Relaxed surfaces of FeRh (Pm-3m)

Miller indices refer to the conventional cell with roughly a = 3.0 Å. A slab's termination, or an adsorbate's site, needn't be the most stable one. Unless it was free, the lattice is the bulk crystal's, which may come from another functional.

A (100) slab (5 Fe and 5 Rh atoms, net moment 22.3 μB), relaxed in r2SCAN+rVV10 with the first 4 atoms held:
10
Lattice="2.9824 0 0 0 2.9824 0 0 0 27.7606" pbc="T T F"
Rh 1.491 1.491 11.644
Fe 0 0 13.135
Rh 1.491 1.491 14.626
Fe 0 0 16.117
Fe 0 0 7.266
Rh 1.491 1.491 8.629
Fe 0 0 10.165
Rh 1.491 1.491 17.582
Fe 0 0 19.157
Rh 1.491 1.491 20.464

A (110) slab (7 Fe and 7 Rh atoms, net moment 30.8 μB), relaxed in r2SCAN+rVV10:
14
Lattice="2.9824 0 0 0 4.2177 0 0 0 26.9931" pbc="T T F"
Fe 0 2.109 7.093
Rh 1.491 0 7.281
Fe 0 0 9.252
Rh 1.491 2.109 9.282
Rh 1.491 0 11.389
Fe 0 2.109 11.383
Fe 0 0 13.497
Rh 1.491 2.109 13.497
Rh 1.491 0 15.604
Fe 0 2.109 15.61
Fe 0 0 17.741
Rh 1.491 2.109 17.711
Rh 1.491 0 19.712
Fe 0 2.109 19.9

A (211) slab (9 Fe and 9 Rh atoms, net moment 39.9 μB), relaxed in r2SCAN+rVV10:
18
Lattice="4.2177 0 0 0 5.1656 0 0 0 24.0803" pbc="T T F"
Fe 0 1.638 7.233
Rh 0 4.243 7.347
Fe 2.109 5.163 8.255
Rh 2.109 2.507 8.387
Rh 0 0.857 9.631
Fe 0 3.439 9.598
Fe 2.109 1.724 10.804
Rh 2.109 4.311 10.816
Fe 0 0 12.04
Rh 0 2.583 12.04
Rh 2.109 0.854 13.264
Fe 2.109 3.442 13.277
Rh 0 4.309 14.449
Fe 0 1.726 14.483
Rh 2.109 2.659 15.693
Fe 2.109 0.003 15.825
Rh 0 0.923 16.733
Fe 0 3.528 16.847

A (320) slab (13 Fe and 13 Rh atoms, net moment 57.3 μB), relaxed in r2SCAN+rVV10 with the first 10 atoms held:
26
Lattice="2.9824 0 0 0 10.753 0 0 0 24.6795" pbc="T T F"
Fe 0 5.79 10.479
Rh 1.491 7.858 10.892
Fe 0 9.926 11.306
Rh 1.491 1.241 11.719
Fe 0 3.309 12.133
Rh 1.491 5.377 12.547
Fe 0 7.444 12.96
Rh 1.491 9.512 13.374
Fe 0 0.827 13.787
Rh 1.491 2.895 14.201
Fe 0 0.02 7.276
Rh 1.491 2.058 7.716
Fe 0 4.142 7.919
Rh 1.491 6.142 8.533
Fe 0 8.225 8.704
Rh 1.491 10.257 9.231
Fe 0 1.632 9.641
Rh 1.491 3.708 10.075
Fe 0 4.976 14.637
Rh 1.491 7.068 15.006
Fe 0 9.169 15.498
Rh 1.491 0.5 15.772
Fe 0 2.499 16.367
Rh 1.491 4.585 16.567
Fe 0 6.612 17.123
Rh 1.491 8.61 17.363

A (210) slab (8 Fe and 8 Rh atoms, net moment 35.3 μB), relaxed in r2SCAN+rVV10 with the first 6 atoms held:
16
Lattice="2.9824 0 0 0 6.6687 0 0 0 24.3431" pbc="T T F"
Rh 1.491 3.334 10.504
Fe 0 5.335 11.171
Rh 1.491 0.667 11.838
Fe 0 2.667 12.505
Rh 1.491 4.668 13.172
Fe 0 0 13.839
Fe 0 6.577 7.272
Rh 1.491 1.929 7.938
Fe 0 3.99 8.351
Rh 1.491 5.93 9.184
Fe 0 1.33 9.806
Rh 1.491 2.02 14.492
Fe 0 4.052 15.227
Rh 1.491 6.081 15.761
Fe 0 1.332 16.562
Rh 1.491 3.287 17.015

A (310) slab (11 Fe and 11 Rh atoms, net moment 48.4 μB), relaxed in r2SCAN+rVV10:
22
Lattice="2.9824 0 0 0 9.431 0 0 0 23.771" pbc="T T F"
Fe 0 3.63 7.265
Rh 1.491 8.52 7.32
Fe 0 0.999 7.987
Rh 1.491 5.566 8.165
Fe 0 7.513 8.974
Rh 1.491 2.782 9.1
Rh 1.491 0 10.001
Fe 0 4.721 9.966
Rh 1.491 6.619 10.939
Fe 0 1.855 10.965
Rh 1.491 3.772 11.886
Fe 0 8.488 11.886
Rh 1.491 0.926 12.832
Fe 0 5.69 12.806
Fe 0 2.823 13.805
Rh 1.491 7.545 13.77
Rh 1.491 4.762 14.671
Fe 0 0.032 14.797
Rh 1.491 1.979 15.606
Fe 0 6.546 15.784
Fe 0 3.915 16.506
Rh 1.491 8.456 16.452
